Relaxed point defects in Hf3TiO8 (P-1)

Each is one defect in a periodic cell, named by the atoms that it adds and removes. Nearby atoms may have rearranged, and its site needn't be the most stable one. Unless it was free, the lattice is the bulk crystal's, which may come from another functional.

Cr in place of one Hf atom (CrHf47O128Ti16, atomic moments summing to 1.8 μB), loosely relaxed in r2SCAN:
192
Lattice="-8.3713 -10.4177 0.0014 -9.9486 0.1095 -10.1925 10.2267 0.1878 -10.21" pbc="T T T"
O -3.699 -4.803 -19.166
O -7.885 -10.017 -19.144
O -6.037 -5.763 -18.691
O -1.853 -0.541 -18.693
Hf -5.228 -3.882 -18.059
Hf -9.407 -9.083 -18.029
Ti -2.487 -6.006 -17.653
Ti -7.567 -6.028 -17.593
Ti 1.645 -0.813 -17.598
O -1.873 -4.234 -16.956
O -6.077 -9.455 -16.907
O -3.834 -7.747 -16.552
O -4.124 -5.145 -16.567
O -4.67 -2.545 -16.568
O 0.38 -2.527 -16.58
O -8.846 -7.77 -16.502
O 0.049 0.062 -16.548
O -1.493 -6.813 -16.271
O 2.694 -1.605 -16.253
O -6.544 -6.821 -16.228
O -2.368 -1.616 -16.247
Hf -2.28 -8.68 -15.5
Hf -3.129 -3.496 -15.517
Hf 1.912 -3.477 -15.517
Hf -7.316 -8.695 -15.44
Hf -4.819 -6.49 -15.12
Hf -5.678 -1.275 -15.106
Hf -0.653 -1.267 -15.088
Hf -9.789 -6.512 -14.996
O -1.422 -3.158 -14.358
O -10.626 -8.369 -14.313
O -5.588 -8.34 -14.327
O -6.45 -3.149 -14.343
O 1.223 -4.818 -14.054
O -13.05 -10.058 -14.034
O -8.006 -10.047 -14.02
O -2.967 -10.014 -14.034
O -3.274 -7.405 -14.039
O -8.791 -4.848 -14.005
O -3.865 -4.829 -14.04
O -4.156 -2.251 -14.018
O 0.889 -2.23 -14.035
O -8.304 -7.431 -13.856
O -6.15 -5.686 -13.682
O -1.031 -5.711 -13.672
O -6.932 -0.536 -13.658
O 3.157 -0.505 -13.669
O -11.105 -5.738 -13.645
O -1.89 -0.529 -13.649
Ti -14.656 -9.186 -12.974
Ti -4.579 -9.155 -12.972
Ti -10.442 -3.997 -12.977
Ti -5.359 -3.882 -13
Ti -0.376 -3.937 -13.002
Ti -9.588 -9.135 -12.926
Cr -7.57 -5.908 -12.576
Hf -2.713 -6.094 -12.545
Hf 2.322 -6.082 -12.545
Hf -3.572 -0.891 -12.534
Hf 1.471 -0.912 -12.549
Hf 6.507 -0.862 -12.546
O -11.186 -9.455 -11.887
O -6.106 -9.435 -11.893
O -1.06 -9.399 -11.901
O -6.896 -4.245 -11.89
O -1.917 -4.21 -11.913
O 3.129 -4.203 -11.902
O -13.977 -7.828 -11.553
O -3.9 -7.781 -11.572
O 1.163 -7.789 -11.562
O -4.74 -2.599 -11.563
O 0.308 -2.611 -11.567
O 5.347 -2.561 -11.57
O -9.161 -5.264 -11.541
O -4.263 -5.16 -11.47
O -9.774 -2.659 -11.545
O -9.062 -7.985 -11.428
O 0.794 -5.163 -11.439
O -5.134 0.018 -11.432
O -0.051 -0.012 -11.449
O 4.972 0.069 -11.442
O -6.731 -6.798 -11.232
O -11.67 -6.882 -11.059
O -1.583 -6.835 -11.063
O 3.456 -6.822 -11.062
O -7.473 -1.682 -11.073
O -2.439 -1.653 -11.054
O 2.611 -1.645 -11.071
O 7.655 -1.607 -11.073
Hf -7.417 -8.769 -10.455
Hf -12.428 -8.772 -10.406
Hf -2.332 -8.721 -10.417
Hf 2.713 -8.719 -10.419
Hf -8.213 -3.589 -10.44
Hf -3.181 -3.541 -10.418
Hf 1.857 -3.533 -10.418
Hf 6.903 -3.498 -10.434
Hf -14.995 -6.621 -9.969
Hf -9.914 -6.625 -10.04
Hf -4.928 -6.556 -10.009
Hf 0.139 -6.571 -9.972
Hf -10.806 -1.414 -9.958
Hf -5.773 -1.387 -9.963
Hf -0.717 -1.39 -9.976
Hf 4.322 -1.352 -9.984
O -5.693 -8.416 -9.374
O -15.748 -8.516 -9.321
O -10.739 -8.479 -9.289
O -0.615 -8.46 -9.328
O -11.569 -3.291 -9.317
O -6.516 -3.279 -9.331
O -1.465 -3.284 -9.334
O 3.573 -3.243 -9.333
O -8.044 -10.16 -8.975
O -2.991 -10.128 -8.962
O -8.902 -4.976 -9.011
O -3.864 -4.957 -8.993
O -13.08 -10.186 -8.941
O -3.388 -7.502 -8.865
O 1.209 -4.947 -8.948
O -13.453 -7.552 -8.82
O -8.392 -7.537 -8.839
O 1.684 -7.506 -8.809
O -9.253 -2.354 -8.831
O -4.211 -2.332 -8.84
O 0.837 -2.314 -8.834
O 5.873 -2.281 -8.842
O -6.208 -5.894 -8.554
O -11.216 -5.922 -8.522
O -1.129 -5.907 -8.49
O -7.05 -0.715 -8.491
O -1.993 -0.705 -8.5
O 3.04 -0.648 -8.528
Hf -9.568 -9.233 -7.86
Hf -4.53 -9.185 -7.887
Hf -10.402 -4.047 -7.871
Hf -5.367 -4.029 -7.864
Hf -14.618 -9.26 -7.837
Hf -0.324 -4.025 -7.845
Ti -7.708 -6.204 -7.414
Ti -2.644 -6.189 -7.372
Ti -3.518 -0.978 -7.407
Ti 1.521 -0.95 -7.418
Ti 6.558 -0.926 -7.419
O -6.208 -9.583 -6.756
O -11.247 -9.633 -6.72
O -1.156 -9.578 -6.734
O -7.064 -4.422 -6.75
O -2.027 -4.401 -6.743
O 3.031 -4.365 -6.741
O -8.985 -7.91 -6.369
O -3.917 -7.87 -6.387
O -9.306 -5.324 -6.381
O -4.275 -5.294 -6.366
O -4.8 -2.697 -6.373
O 0.241 -2.685 -6.366
O -5.13 -0.105 -6.355
O -0.074 -0.092 -6.366
O 4.955 -0.048 -6.375
O 0.786 -5.278 -6.336
O -6.667 -6.979 -6.068
O 2.553 -1.731 -6.062
O -1.61 -6.945 -6.022
O -2.486 -1.775 -6.048
Hf -7.455 -8.856 -5.298
Hf -2.389 -8.817 -5.292
Hf -3.265 -3.642 -5.294
Hf 1.782 -3.622 -5.295
Hf -10.005 -6.654 -4.904
Hf -4.956 -6.63 -4.899
Hf -5.814 -1.443 -4.897
Hf -0.773 -1.429 -4.898
O -5.732 -8.508 -4.156
O -10.782 -8.524 -4.143
O -6.596 -3.324 -4.148
O -1.54 -3.306 -4.142
O -8.148 -10.19 -3.835
O -8.468 -7.597 -3.829
O -3.423 -7.572 -3.827
O -3.958 -4.979 -3.835
O -4.281 -2.384 -3.826
O 0.764 -2.369 -3.823
O -6.21 -5.886 -3.459
O -2.026 -0.672 -3.456
Ti -9.758 -9.319 -2.785
Ti -5.568 -4.11 -2.785
Hf -2.856 -6.239 -2.337
Hf 1.331 -1.037 -2.342
O -6.243 -9.572 -1.695
O -2.026 -4.377 -1.673
O -4.39 -5.312 -1.243
O -0.198 -0.126 -1.232

Cr in place of one Hf atom (CrHf47O128Ti16, charge -1, atomic moments summing to 2.7 μB), relaxed in r2SCAN:
192
Lattice="-8.3713 -10.4177 0.0014 -9.9486 0.1095 -10.1925 10.2267 0.1878 -10.21" pbc="T T T"
O -7.889 -10.017 -19.152
O -3.702 -4.804 -19.168
O -6.04 -5.762 -18.696
O -1.853 -0.548 -18.696
Hf -5.231 -3.88 -18.059
Hf -9.413 -9.086 -18.038
Ti -7.573 -6.032 -17.593
Ti -2.503 -6.009 -17.64
Ti 1.649 -0.809 -17.604
O -1.878 -4.233 -16.957
O -6.085 -9.449 -16.925
O -3.817 -7.748 -16.568
O -4.131 -5.14 -16.571
O -4.663 -2.536 -16.582
O 0.376 -2.526 -16.579
O 0.043 0.067 -16.553
O -8.854 -7.762 -16.529
O -1.498 -6.805 -16.259
O 2.688 -1.599 -16.25
O -6.549 -6.813 -16.232
O -2.359 -1.607 -16.247
Hf -2.279 -8.684 -15.507
Hf -3.129 -3.489 -15.513
Hf 1.907 -3.475 -15.512
Hf -7.328 -8.689 -15.448
Hf -4.816 -6.478 -15.102
Hf -5.683 -1.286 -15.103
Hf -0.647 -1.263 -15.085
Hf -9.817 -6.518 -15.018
O -5.584 -8.357 -14.354
O -6.45 -3.16 -14.37
O -1.412 -3.157 -14.358
O -10.644 -8.376 -14.329
O -3.801 -4.827 -14.05
O -13.06 -10.058 -14.035
O -8.002 -10.046 -14.026
O -2.96 -10.021 -14.041
O -3.275 -7.423 -14.035
O -8.817 -4.849 -14.022
O 1.222 -4.814 -14.047
O -4.149 -2.242 -14.029
O 0.896 -2.225 -14.033
O -8.33 -7.445 -13.906
O -6.045 -5.712 -13.663
O -1.023 -5.719 -13.657
O -6.935 -0.543 -13.654
O 3.165 -0.511 -13.667
O -11.118 -5.751 -13.644
O -1.888 -0.53 -13.645
Ti -14.661 -9.187 -12.977
Ti -4.576 -9.145 -12.987
Ti -10.446 -4.012 -12.954
Ti -5.403 -3.955 -13.007
Ti -0.388 -3.94 -12.99
Ti -9.598 -9.131 -12.929
Cr -7.668 -5.888 -12.639
Hf -2.722 -6.095 -12.545
Hf 2.317 -6.078 -12.547
Hf -3.581 -0.899 -12.538
Hf 1.47 -0.899 -12.55
Hf 6.503 -0.863 -12.545
O -11.196 -9.448 -11.899
O -6.098 -9.433 -11.91
O -1.065 -9.398 -11.903
O -6.945 -4.224 -11.919
O -1.918 -4.213 -11.903
O 3.123 -4.197 -11.906
O -13.989 -7.83 -11.556
O -3.892 -7.788 -11.575
O 1.157 -7.779 -11.563
O -9.789 -2.639 -11.55
O -4.742 -2.599 -11.559
O 0.305 -2.6 -11.566
O 5.342 -2.56 -11.572
O -9.079 -7.963 -11.45
O -9.282 -5.215 -11.496
O -4.259 -5.157 -11.47
O -0.057 0.008 -11.459
O 0.788 -5.155 -11.442
O -5.14 0.018 -11.435
O 4.972 0.068 -11.441
O -6.71 -6.826 -11.138
O -1.581 -6.834 -11.064
O 3.451 -6.818 -11.062
O -7.49 -1.68 -11.061
O -2.441 -1.646 -11.055
O 2.607 -1.638 -11.069
O 7.648 -1.605 -11.069
O -11.692 -6.872 -11.049
Hf -7.399 -8.717 -10.478
Hf -12.429 -8.771 -10.409
Hf -2.342 -8.716 -10.414
Hf 2.708 -8.716 -10.424
Hf -8.23 -3.6 -10.444
Hf -3.194 -3.542 -10.419
Hf 1.852 -3.526 -10.421
Hf 6.896 -3.498 -10.433
Hf -15 -6.621 -9.969
Hf -9.922 -6.614 -10.038
Hf -4.988 -6.572 -10.045
Hf 0.136 -6.569 -9.977
Hf -10.806 -1.417 -9.964
Hf -5.775 -1.399 -9.977
Hf -0.717 -1.373 -9.985
Hf 4.32 -1.35 -9.985
O -5.681 -8.451 -9.367
O -15.752 -8.519 -9.327
O -10.742 -8.49 -9.301
O -0.614 -8.461 -9.335
O -11.566 -3.303 -9.328
O -6.516 -3.298 -9.345
O -1.468 -3.273 -9.339
O 3.572 -3.246 -9.342
O -8.041 -10.157 -8.977
O -2.987 -10.137 -8.962
O -8.888 -4.98 -8.981
O -3.868 -4.957 -8.987
O 1.2 -4.94 -8.961
O -13.084 -10.189 -8.949
O -3.379 -7.511 -8.857
O 5.874 -2.285 -8.85
O -13.459 -7.555 -8.825
O -8.407 -7.535 -8.827
O 1.685 -7.504 -8.822
O -9.258 -2.357 -8.832
O -4.216 -2.33 -8.835
O 0.835 -2.31 -8.842
O -11.218 -5.927 -8.513
O -6.195 -5.91 -8.509
O -1.135 -5.901 -8.499
O -7.049 -0.725 -8.49
O -1.994 -0.706 -8.5
O 3.045 -0.663 -8.519
Hf -9.563 -9.23 -7.87
Hf -4.526 -9.193 -7.883
Hf -10.407 -4.05 -7.867
Hf -5.371 -4.034 -7.863
Hf -0.333 -4.019 -7.855
Hf -14.617 -9.262 -7.842
Ti -7.716 -6.192 -7.422
Ti -2.665 -6.187 -7.404
Ti -3.52 -0.977 -7.412
Ti 1.514 -0.946 -7.425
Ti 6.56 -0.929 -7.417
O -6.217 -9.582 -6.76
O -2.034 -4.394 -6.755
O 3.021 -4.362 -6.754
O -11.252 -9.628 -6.733
O -1.165 -9.575 -6.745
O -7.073 -4.409 -6.747
O -8.999 -7.911 -6.364
O -3.942 -7.879 -6.38
O -9.32 -5.315 -6.368
O -4.275 -5.298 -6.366
O -4.803 -2.703 -6.369
O 0.234 -2.681 -6.376
O -5.134 -0.109 -6.359
O -0.084 -0.09 -6.365
O 4.954 -0.054 -6.374
O 0.778 -5.281 -6.349
O 2.544 -1.73 -6.064
O -6.687 -6.972 -6.05
O -1.629 -6.946 -6.039
O -2.494 -1.768 -6.044
Hf -7.463 -8.855 -5.302
Hf -2.402 -8.82 -5.296
Hf -3.26 -3.647 -5.295
Hf 1.775 -3.62 -5.303
Hf -10.006 -6.653 -4.9
Hf -4.966 -6.632 -4.904
Hf -5.814 -1.446 -4.898
Hf -0.775 -1.434 -4.896
O -5.741 -8.513 -4.155
O -1.536 -3.313 -4.151
O -10.782 -8.53 -4.147
O -6.596 -3.326 -4.149
O -8.153 -10.19 -3.834
O -8.472 -7.598 -3.824
O -3.434 -7.575 -3.828
O -3.966 -4.98 -3.837
O -4.282 -2.388 -3.824
O 0.77 -2.365 -3.831
O -6.212 -5.888 -3.452
O -2.026 -0.677 -3.451
Ti -9.762 -9.319 -2.782
Ti -5.57 -4.109 -2.785
Hf -2.867 -6.242 -2.34
Hf 1.324 -1.038 -2.342
O -6.252 -9.571 -1.699
O -2.056 -4.367 -1.691
O -4.404 -5.313 -1.243
O -0.21 -0.115 -1.235

Mn in place of one Ti atom (Hf24MnO64Ti7, charge +3, atomic moments summing to 2 μB), loosely relaxed in r2SCAN:
96
Lattice="1.7164 -10.3785 -0.0074 -9.2295 -5.2284 0.0051 0.9972 -5.0406 -10.205" pbc="T T T"
Hf -3.153 -16.959 -10.033
Hf -4.02 -11.755 -10.01
Hf 1.014 -11.767 -9.962
Hf 0.154 -6.565 -9.993
O 0.257 -13.658 -9.349
O -4.78 -13.649 -9.346
O -0.589 -8.474 -9.349
O -5.659 -8.442 -9.322
O -2.111 -15.343 -8.978
O -8.023 -10.168 -8.976
O -2.963 -10.148 -8.968
O -7.069 -15.371 -8.92
O -2.474 -12.706 -8.853
O -3.339 -7.527 -8.854
O -7.531 -12.74 -8.81
O -6.698 -17.89 -8.673
O -4.464 -16.239 -8.558
O -5.308 -11.085 -8.533
O -0.262 -11.08 -8.502
O -1.144 -5.921 -8.509
Hf -3.597 -14.36 -7.883
Hf 1.372 -14.44 -7.871
Hf -4.499 -9.21 -7.866
Hf 0.534 -9.213 -7.845
Mn -5.966 -16.341 -7.56
Ti -6.823 -11.368 -7.445
Ti -1.828 -11.35 -7.411
Ti -2.705 -6.202 -7.416
O -5.328 -14.767 -6.775
O -6.197 -9.595 -6.754
O -0.333 -14.789 -6.747
O -1.165 -9.58 -6.743
O -2.592 -15.664 -6.398
O -3.08 -13.04 -6.386
O 1.71 -10.565 -6.429
O -3.424 -10.461 -6.371
O -3.958 -7.84 -6.4
O 0.802 -5.342 -6.386
O 1.069 -7.969 -6.307
O -5.154 -17.34 -6.193
O 1.785 -13.256 -6.225
O -5.835 -12.175 -6.062
O -1.639 -6.955 -6.053
O -0.785 -12.123 -6.044
Hf -6.583 -14.064 -5.289
Hf -1.564 -14.008 -5.298
Hf -7.455 -8.906 -5.302
Hf -2.431 -8.819 -5.297
Hf -4.116 -11.807 -4.906
Hf 0.946 -11.803 -4.894
Hf -5.003 -6.611 -4.917
Hf 0.089 -6.646 -4.901
O -5.766 -8.476 -4.19
O -4.885 -13.679 -4.142
O -0.725 -8.499 -4.128
O -1.561 -3.298 -4.132
O -7.294 -15.388 -3.856
O -3.974 -4.985 -3.856
O -7.635 -12.832 -3.772
O -2.585 -12.77 -3.826
O -8.146 -10.217 -3.831
O -3.116 -10.16 -3.84
O -8.47 -7.617 -3.803
O -3.475 -7.565 -3.847
O -5.376 -11.047 -3.469
O -0.309 -11.04 -3.46
O -6.24 -5.85 -3.49
O -1.162 -5.865 -3.457
Ti -3.831 -14.464 -2.794
Ti -4.703 -9.27 -2.8
Ti 0.377 -9.259 -2.776
Ti -0.488 -4.084 -2.767
Hf -2.005 -11.416 -2.359
Hf -2.863 -6.241 -2.359
Hf -7.058 -11.437 -2.333
Hf -7.909 -6.257 -2.344
O -5.37 -14.743 -1.681
O -6.238 -9.544 -1.709
O -1.178 -9.537 -1.696
O -2.043 -4.347 -1.709
O -3.162 -13.11 -1.361
O -4.011 -7.923 -1.376
O -3.539 -10.479 -1.265
O 1.504 -10.465 -1.27
O 1.031 -7.904 -1.304
O -4.389 -5.292 -1.261
O 0.171 -2.715 -1.348
O 0.652 -5.269 -1.206
O -0.851 -12.166 -0.875
O -6.75 -6.987 -0.87
O -1.704 -6.969 -0.862
O -5.905 -12.173 -0.848
Hf -6.643 -14.089 -0.207
Hf -7.491 -8.87 -0.217
Hf -2.468 -8.871 -0.234
Hf -3.318 -3.689 -0.217

Mn in place of one Ti atom (Hf24MnO64Ti7, charge +1, atomic moments summing to 2 μB), loosely relaxed in r2SCAN:
96
Lattice="1.7164 -10.3785 -0.0074 -9.2295 -5.2284 0.0051 0.9972 -5.0406 -10.205" pbc="T T T"
Hf -3.147 -16.97 -10.054
Hf -4.025 -11.756 -10.003
Hf 1.019 -11.772 -9.95
Hf 0.144 -6.56 -9.984
O 0.261 -13.659 -9.343
O -4.779 -13.649 -9.346
O -0.584 -8.467 -9.342
O -5.662 -8.432 -9.325
O -2.134 -15.347 -8.989
O -8.028 -10.165 -8.964
O -2.97 -10.143 -8.969
O -7.071 -15.363 -8.91
O -3.344 -7.526 -8.85
O -7.529 -12.734 -8.817
O -2.474 -12.707 -8.848
O -6.681 -17.904 -8.733
O -4.505 -16.224 -8.564
O -5.31 -11.076 -8.529
O -0.256 -11.076 -8.498
O -1.137 -5.913 -8.491
Hf -3.582 -14.349 -7.886
Hf -4.508 -9.204 -7.867
Hf 1.377 -14.407 -7.845
Hf 0.54 -9.217 -7.85
Mn -5.919 -16.355 -7.523
Ti -6.827 -11.361 -7.442
Ti -1.798 -11.346 -7.404
Ti -2.67 -6.182 -7.422
O -5.31 -14.766 -6.772
O -0.366 -14.788 -6.766
O -6.211 -9.579 -6.756
O -1.159 -9.586 -6.739
O -2.62 -15.663 -6.393
O -3.079 -13.043 -6.383
O -3.42 -10.463 -6.372
O 1.727 -10.547 -6.421
O -3.97 -7.858 -6.383
O 0.805 -5.354 -6.384
O 1.067 -7.963 -6.318
O -5.12 -17.284 -6.191
O 1.803 -13.262 -6.225
O -5.833 -12.177 -6.069
O -0.778 -12.14 -6.046
O -1.65 -6.956 -6.043
Hf -6.596 -14.06 -5.289
Hf -1.56 -14.009 -5.293
Hf -7.498 -8.894 -5.31
Hf -2.424 -8.822 -5.303
Hf -4.115 -11.804 -4.905
Hf 0.966 -11.829 -4.922
Hf -4.985 -6.607 -4.906
Hf 0.081 -6.643 -4.896
O -4.884 -13.679 -4.152
O -5.77 -8.464 -4.194
O -0.716 -8.49 -4.141
O -1.59 -3.286 -4.096
O -7.289 -15.389 -3.857
O -3.969 -4.99 -3.854
O -7.617 -12.812 -3.797
O -2.586 -12.759 -3.83
O -8.16 -10.209 -3.837
O -3.114 -10.159 -3.849
O -8.456 -7.605 -3.811
O -3.467 -7.569 -3.838
O -5.378 -11.039 -3.48
O -0.296 -11.044 -3.472
O -6.241 -5.854 -3.485
O -1.168 -5.865 -3.455
Ti -3.861 -14.478 -2.79
Ti -4.724 -9.268 -2.822
Ti 0.346 -9.279 -2.797
Ti -0.536 -4.089 -2.777
Hf -1.98 -11.423 -2.361
Hf -7.06 -11.439 -2.33
Hf -7.918 -6.257 -2.334
Hf -2.855 -6.251 -2.34
O -5.378 -14.745 -1.686
O -6.242 -9.544 -1.718
O -1.179 -9.55 -1.707
O -2.047 -4.375 -1.685
O -3.162 -13.12 -1.356
O -4.011 -7.932 -1.369
O 0.169 -2.719 -1.352
O -3.521 -10.496 -1.27
O 1.51 -10.473 -1.252
O 1.033 -7.905 -1.327
O -4.392 -5.305 -1.255
O 0.664 -5.283 -1.192
O -5.896 -12.173 -0.862
O -0.858 -12.173 -0.864
O -6.752 -6.994 -0.866
O -1.704 -6.988 -0.858
Hf -6.665 -14.075 -0.197
Hf -7.494 -8.878 -0.221
Hf -2.447 -8.876 -0.244
Hf -3.308 -3.692 -0.211

Mn in place of one Ti atom (Hf24MnO64Ti7, charge -3, atomic moments summing to 3.9 μB), loosely relaxed in r2SCAN:
96
Lattice="1.7164 -10.3785 -0.0074 -9.2295 -5.2284 0.0051 0.9972 -5.0406 -10.205" pbc="T T T"
Hf -3.179 -16.954 -9.972
Hf -4.057 -11.774 -9.974
Hf 0.988 -11.762 -9.993
Hf 0.145 -6.57 -9.972
O -4.809 -13.659 -9.354
O -5.655 -8.489 -9.353
O 0.204 -13.645 -9.34
O -0.623 -8.451 -9.335
O -7.236 -15.335 -9.032
O -2.039 -15.327 -8.973
O -7.999 -10.199 -8.952
O -2.982 -10.152 -8.964
O -6.744 -18.02 -8.942
O -2.51 -12.72 -8.868
O -3.349 -7.538 -8.861
O -7.535 -12.743 -8.844
O -4.328 -16.245 -8.568
O -5.305 -11.107 -8.488
O -0.286 -11.092 -8.51
O -1.11 -5.886 -8.506
Hf -3.674 -14.428 -7.867
Hf 1.393 -14.383 -7.876
Hf -4.516 -9.213 -7.868
Hf 0.532 -9.213 -7.852
Mn -6.032 -16.566 -7.48
Ti -6.878 -11.374 -7.405
Ti -1.829 -11.359 -7.417
Ti -2.688 -6.137 -7.428
O -0.311 -14.745 -6.762
O -6.218 -9.576 -6.768
O -1.207 -9.55 -6.782
O -5.309 -14.645 -6.705
O -2.555 -15.651 -6.355
O -3.065 -13.036 -6.392
O -3.442 -10.458 -6.355
O -3.947 -7.87 -6.387
O 1.107 -7.812 -6.411
O 0.773 -5.268 -6.38
O 1.885 -13.117 -6.33
O 1.501 -10.369 -6.308
O -5.847 -12.099 -5.992
O -0.784 -12.114 -6.027
O -1.643 -6.931 -6.036
O -4.952 -17.382 -5.905
Hf -6.591 -14.038 -5.331
Hf -1.543 -14.004 -5.311
Hf -7.441 -8.811 -5.314
Hf -2.407 -8.806 -5.312
Hf -4.098 -11.815 -4.906
Hf 0.961 -11.795 -4.925
Hf -4.995 -6.637 -4.916
Hf 0.08 -6.604 -4.914
O -0.677 -8.495 -4.198
O -1.563 -3.301 -4.153
O -4.863 -13.699 -4.14
O -5.701 -8.557 -4.137
O -8.131 -10.197 -3.855
O -7.237 -15.389 -3.825
O -7.612 -12.787 -3.837
O -2.555 -12.745 -3.844
O -3.086 -10.168 -3.845
O -8.478 -7.618 -3.783
O -3.418 -7.578 -3.824
O -3.961 -4.958 -3.825
O -0.285 -11.065 -3.459
O -1.17 -5.868 -3.47
O -5.325 -11.097 -3.429
O -6.179 -5.909 -3.393
Ti -3.849 -14.491 -2.783
Ti -4.688 -9.307 -2.771
Ti 0.36 -9.277 -2.807
Ti -0.499 -4.087 -2.8
Hf -1.981 -11.425 -2.354
Hf -2.863 -6.229 -2.354
Hf -7.051 -11.46 -2.35
Hf -7.913 -6.257 -2.33
O -5.385 -14.76 -1.7
O -6.249 -9.58 -1.694
O -1.209 -9.547 -1.713
O -2.059 -4.366 -1.69
O -3.137 -13.148 -1.401
O -4.034 -7.94 -1.363
O 1.016 -7.911 -1.387
O 0.641 -5.302 -1.28
O 0.159 -2.723 -1.335
O -3.538 -10.509 -1.249
O 1.5 -10.478 -1.234
O -4.393 -5.324 -1.227
O -5.902 -12.206 -0.879
O -0.859 -12.171 -0.867
O -6.77 -7 -0.852
O -1.727 -6.989 -0.882
Hf -6.678 -14.082 -0.211
Hf -7.527 -8.905 -0.223
Hf -2.468 -8.887 -0.227
Hf -3.324 -3.693 -0.222

Mn in place of one Ti atom (Hf24MnO64Ti7, charge -2, atomic moments summing to 4.8 μB), loosely relaxed in r2SCAN:
96
Lattice="1.7164 -10.3785 -0.0074 -9.2295 -5.2284 0.0051 0.9972 -5.0406 -10.205" pbc="T T T"
Hf -3.184 -16.949 -9.975
Hf -4.059 -11.775 -9.974
Hf 0.988 -11.765 -9.995
Hf 0.144 -6.574 -9.975
O -4.804 -13.662 -9.361
O -5.646 -8.494 -9.359
O 0.205 -13.651 -9.345
O -0.622 -8.455 -9.339
O -7.245 -15.338 -9.028
O -2.031 -15.324 -8.964
O -2.988 -10.147 -8.962
O -6.746 -18.022 -8.947
O -2.505 -12.71 -8.86
O -8.003 -10.205 -8.949
O -7.534 -12.741 -8.84
O -3.343 -7.527 -8.849
O -4.326 -16.248 -8.566
O -5.31 -11.114 -8.483
O -0.294 -11.097 -8.505
O -1.119 -5.891 -8.498
Hf -3.68 -14.43 -7.869
Hf 1.397 -14.38 -7.878
Hf -4.521 -9.215 -7.866
Hf 0.535 -9.211 -7.851
Mn -6.028 -16.574 -7.484
Ti -6.874 -11.382 -7.403
Ti -1.819 -11.363 -7.413
Ti -2.68 -6.14 -7.43
O -0.31 -14.755 -6.759
O -6.22 -9.583 -6.77
O -1.207 -9.56 -6.78
O -5.305 -14.647 -6.702
O -2.543 -15.656 -6.359
O -3.056 -13.035 -6.396
O -3.436 -10.464 -6.356
O -3.943 -7.872 -6.387
O 1.109 -7.808 -6.412
O 0.775 -5.269 -6.381
O 1.882 -13.118 -6.329
O 1.499 -10.363 -6.304
O -1.64 -6.935 -6.053
O -5.846 -12.098 -5.998
O -0.776 -12.117 -6.043
O -4.953 -17.382 -5.903
Hf -6.585 -14.039 -5.33
Hf -1.553 -14.005 -5.308
Hf -7.438 -8.808 -5.316
Hf -2.419 -8.812 -5.311
Hf -4.097 -11.813 -4.899
Hf 0.97 -11.785 -4.93
Hf -4.998 -6.635 -4.915
Hf 0.089 -6.596 -4.917
O -0.682 -8.491 -4.184
O -4.858 -13.695 -4.136
O -5.7 -8.555 -4.13
O -1.565 -3.297 -4.139
O -2.54 -12.729 -3.858
O -7.245 -15.379 -3.815
O -7.619 -12.784 -3.838
O -8.142 -10.188 -3.85
O -3.092 -10.159 -3.84
O -8.488 -7.618 -3.78
O -3.411 -7.567 -3.833
O -3.964 -4.953 -3.827
O -0.284 -11.051 -3.46
O -1.168 -5.855 -3.473
O -5.327 -11.094 -3.429
O -6.18 -5.91 -3.389
Ti -3.858 -14.495 -2.774
Ti -4.696 -9.302 -2.768
Ti 0.349 -9.269 -2.812
Ti -0.508 -4.078 -2.806
Hf -1.987 -11.427 -2.355
Hf -2.867 -6.231 -2.355
Hf -7.047 -11.461 -2.348
Hf -7.912 -6.259 -2.327
O -5.385 -14.763 -1.696
O -6.247 -9.579 -1.696
O -1.197 -9.54 -1.724
O -2.051 -4.359 -1.701
O -3.134 -13.149 -1.403
O -4.036 -7.942 -1.371
O 1.011 -7.93 -1.406
O 0.643 -5.311 -1.28
O 0.153 -2.736 -1.345
O -3.525 -10.507 -1.244
O 1.497 -10.485 -1.232
O -4.387 -5.326 -1.226
O -5.909 -12.21 -0.877
O -0.86 -12.168 -0.865
O -1.728 -6.986 -0.882
O -6.779 -7 -0.843
Hf -6.676 -14.086 -0.207
Hf -7.526 -8.915 -0.221
Hf -2.474 -8.881 -0.225
Hf -3.324 -3.694 -0.222
